Relaxed structures: Fm-3m RbF(100) on P21/m Bi2In4S9(100)

4 cells of RbF(100) on 1 of Bi2In4S9(100), with [011] along [010]; the film is strained by +2.8% and −0.7% in the plane and −0.2% along its normal. The learned potential PET-MAD placed the film on the substrate, for up to three pairs of terminations. DFT then relaxed up to 6 Å on each side of the interface, with the rest of the substrate held and the rest of the film rigid, and the same atoms of each slab alone.

The interface (8 Bi, 28 F, 16 In, 28 Rb and 36 S atoms), relaxed in r2SCAN+rVV10:
116
Lattice="3.9248 0 0 0 16.2439 0 0 0 57.6" pbc="T T F"
S 2.929 5.551 6.666
S 0.951 9.262 7.005
In 2.913 7.963 7.641
In 0.965 4.949 8.078
S 0.971 2.602 8.783
S 0.975 6.978 9.515
In 2.934 2.28 10.416
S 2.94 15.948 10.393
S 2.946 4.433 11.751
In 0.986 6.021 11.832
Bi 0.983 10.197 11.95
Bi 0.981 15.536 12.204
S 2.945 7.961 12.335
S 2.943 11.99 12.285
S 0.981 1.847 12.42
S 2.944 16.067 14.385
S 0.981 5.819 14.461
S 0.981 9.945 14.518
Bi 2.944 2.405 14.569
Bi 2.944 7.592 14.907
In 2.944 11.81 14.959
S 0.981 13.413 15.066
S 0.981 1.923 16.38
In 0.981 15.569 16.352
S 0.981 7.913 17.529
S 2.944 11.232 17.475
S 2.944 4.731 17.558
S 2.944 15.403 17.993
In 0.981 3.848 18.786
In 0.981 10.101 18.867
In 2.944 6.976 19.029
In 2.944 13.229 19.11
S 0.981 1.673 19.902
S 0.981 12.346 20.338
S 0.981 5.844 20.421
S 2.944 9.163 20.367
In 2.944 1.508 21.544
S 2.944 15.154 21.516
S 2.944 3.663 22.83
In 0.981 5.267 22.936
Bi 0.981 9.485 22.988
Bi 0.981 14.671 23.326
S 2.944 7.131 23.377
S 2.944 11.258 23.434
S 0.981 1.01 23.51
S 0.981 9.08 25.546
S 2.94 15.233 25.491
S 0.981 5.075 25.603
Bi 2.937 1.534 25.702
Bi 2.943 6.896 25.934
In 2.945 11.044 26.082
S 0.98 12.651 26.106
S 0.974 1.105 27.534
In 0.955 14.77 27.474
S 2.942 10.003 28.301
S 2.913 14.382 29.125
In 2.884 11.966 29.629
S 2.856 7.853 31.049
S 0.923 11.692 31.261
In 0.894 9.195 31.466
F 0.883 9.269 33.625
Rb 2.827 15.334 34.036
Rb 2.823 3.022 34.08
Rb 2.843 11.5 34.108
F 0.862 1.066 34.222
Rb 2.823 6.886 34.156
F 0.86 5.032 34.297
F 0.873 13.361 34.343
Rb 0.857 1.048 36.926
F 2.819 3.095 36.922
F 2.82 7.207 36.899
Rb 0.859 9.191 36.9
F 2.821 11.156 36.869
F 2.821 15.274 36.926
Rb 0.856 5.07 36.98
Rb 0.859 13.294 36.987
F 0.857 1.058 39.719
Rb 2.819 3.089 39.719
F 0.857 5.119 39.719
Rb 2.819 7.15 39.719
F 0.857 9.18 39.719
Rb 2.819 11.211 39.719
F 0.857 13.241 39.719
Rb 2.819 15.272 39.719
Rb 0.857 1.058 42.509
F 2.819 3.089 42.509
Rb 0.857 5.119 42.509
F 2.819 7.15 42.509
Rb 0.857 9.18 42.509
F 2.819 11.211 42.509
Rb 0.857 13.241 42.509
F 2.819 15.272 42.509
F 0.857 1.058 45.298
Rb 2.819 3.089 45.298
F 0.857 5.119 45.298
Rb 2.819 7.15 45.298
F 0.857 9.18 45.298
Rb 2.819 11.211 45.298
F 0.857 13.241 45.298
Rb 2.819 15.272 45.298
Rb 0.867 1.066 48.086
F 2.818 3.092 48.115
Rb 0.867 5.127 48.086
F 2.818 7.153 48.115
Rb 0.867 9.188 48.086
F 2.818 11.214 48.115
Rb 0.867 13.249 48.086
F 2.818 15.275 48.115
F 0.856 1.056 50.828
F 0.856 5.117 50.828
F 0.856 9.178 50.828
F 0.856 13.239 50.828
Rb 2.819 3.089 50.88
Rb 2.819 7.15 50.88
Rb 2.819 11.211 50.88
Rb 2.819 15.272 50.88

The strained slab of Fm-3m RbF(100) alone (28 F and 28 Rb atoms), relaxed in r2SCAN+rVV10:
56
Lattice="3.9248 0 0 0 16.2439 0 0 0 30.24" pbc="T T F"
Rb 2.795 3.053 6.747
Rb 2.795 7.114 6.747
Rb 2.795 11.175 6.747
Rb 2.795 15.236 6.747
F 0.832 1.022 6.8
F 0.832 5.083 6.8
F 0.832 9.144 6.8
F 0.832 13.205 6.8
Rb 0.833 1.022 9.548
F 2.794 3.054 9.517
Rb 0.833 5.083 9.548
F 2.794 7.115 9.517
Rb 0.833 9.144 9.548
F 2.794 11.176 9.517
Rb 0.833 13.205 9.548
F 2.794 15.237 9.517
F 0.833 1.021 12.332
Rb 2.796 3.052 12.332
F 0.833 5.082 12.332
Rb 2.796 7.113 12.332
F 0.833 9.143 12.332
Rb 2.796 11.174 12.332
F 0.833 13.204 12.332
Rb 2.796 15.235 12.332
Rb 0.833 1.021 15.122
F 2.796 3.052 15.122
Rb 0.833 5.082 15.122
F 2.796 7.113 15.122
Rb 0.833 9.143 15.122
F 2.796 11.174 15.122
Rb 0.833 13.204 15.122
F 2.796 15.235 15.122
F 0.833 1.021 17.911
Rb 2.796 3.052 17.911
F 0.833 5.082 17.911
Rb 2.796 7.113 17.911
F 0.833 9.143 17.911
Rb 2.796 11.174 17.911
F 0.833 13.204 17.911
Rb 2.796 15.235 17.911
Rb 0.843 1.029 20.698
F 2.795 3.054 20.729
Rb 0.843 5.09 20.698
F 2.795 7.115 20.729
Rb 0.843 9.151 20.698
F 2.795 11.177 20.729
Rb 0.843 13.212 20.698
F 2.795 15.238 20.729
F 0.833 1.019 23.441
F 0.833 5.08 23.441
F 0.833 9.141 23.441
F 0.833 13.202 23.441
Rb 2.796 3.052 23.493
Rb 2.796 7.113 23.493
Rb 2.796 11.174 23.493
Rb 2.796 15.235 23.493
